Relaxed structures: Fm-3m LiI(100) on I-42m Cu2HgSiTe4(001)

2 cells of LiI(100) on 1 of Cu2HgSiTe4(001), with [010] along [100]; the film is strained by +2.5% and +2.5% in the plane and −1.4% along its normal. The learned potential PET-MAD placed the film on the substrate, for up to three pairs of terminations. DFT then relaxed up to 6 Å on each side of the interface, with the rest of the substrate held and the rest of the film rigid, and the same atoms of each slab alone.

The interface (8 Cu, 4 Hg, 14 I, 14 Li, 4 Si and 16 Te atoms), relaxed in r2SCAN+rVV10:
60
Lattice="6.1213 0 0 0 6.1213 0 0 0 56" pbc="T T F"
Cu 3.059 0.046 7.339
Te 4.968 1.529 7.367
Te 1.196 4.625 7.367
Hg 3.053 3.045 8.864
Si 6.12 6.12 9.03
Te 1.426 1.411 10.591
Te 4.687 4.707 10.583
Cu 3.061 0 11.936
Cu 0 3.061 11.936
Te 4.463 1.659 13.286
Te 1.659 4.463 13.286
Hg 0 0 14.884
Si 3.061 3.061 14.884
Te 1.659 1.659 16.482
Te 4.463 4.463 16.482
Cu 3.061 0 17.832
Cu 0 3.061 17.832
Te 4.719 1.402 19.183
Te 1.402 4.719 19.183
Si 0 0 20.781
Hg 3.061 3.061 20.781
Te 1.402 1.402 22.379
Te 4.719 4.719 22.379
Cu 3.061 0 23.729
Cu 0 3.061 23.729
Te 4.455 1.671 25.067
Te 1.666 4.449 25.068
Hg 6.116 6.118 26.61
Si 3.057 3.056 26.692
Te 1.744 1.529 28.227
Te 4.383 4.571 28.227
Cu 6.111 3.034 29.2
I 4.688 1.507 31.092
Li 1.739 1.59 31.149
Li 4.36 4.545 31.144
I 1.427 4.6 31.091
I 1.56 1.521 34.026
Li 4.638 1.563 33.992
Li 1.449 4.579 33.986
I 4.558 4.589 34.026
Li 1.529 1.525 36.946
I 4.589 1.525 36.946
I 1.529 4.585 36.946
Li 4.589 4.585 36.946
I 1.529 1.525 39.889
Li 4.589 1.525 39.889
Li 1.529 4.585 39.889
I 4.589 4.585 39.889
Li 1.529 1.525 42.831
I 4.589 1.525 42.831
I 1.529 4.585 42.831
Li 4.589 4.585 42.831
I 1.53 1.524 45.708
I 4.59 4.585 45.708
Li 4.606 1.539 45.825
Li 1.546 4.599 45.825
Li 1.532 1.533 48.483
Li 4.593 4.594 48.483
I 4.593 1.525 48.721
I 1.532 4.586 48.721

The strained slab of Fm-3m LiI(100) alone (14 I and 14 Li atoms), relaxed in r2SCAN+rVV10:
28
Lattice="6.1213 0 0 0 6.1213 0 0 0 30.72" pbc="T T F"
I 4.593 1.525 6.524
I 1.534 4.588 6.521
Li 1.53 1.576 6.778
Li 4.526 4.71 6.771
Li 4.597 1.533 9.415
Li 1.532 4.591 9.425
I 1.533 1.522 9.542
I 4.592 4.578 9.544
Li 1.528 1.523 12.424
I 4.588 1.523 12.424
I 1.528 4.583 12.424
Li 4.588 4.583 12.424
I 1.528 1.523 15.366
Li 4.588 1.523 15.366
Li 1.528 4.583 15.366
I 4.588 4.583 15.366
Li 1.528 1.523 18.309
I 4.588 1.523 18.309
I 1.528 4.583 18.309
Li 4.588 4.583 18.309
I 1.528 1.522 21.186
I 4.589 4.583 21.186
Li 4.605 1.537 21.302
Li 1.545 4.597 21.302
Li 1.531 1.531 23.96
Li 4.591 4.592 23.96
I 4.592 1.523 24.199
I 1.531 4.584 24.199
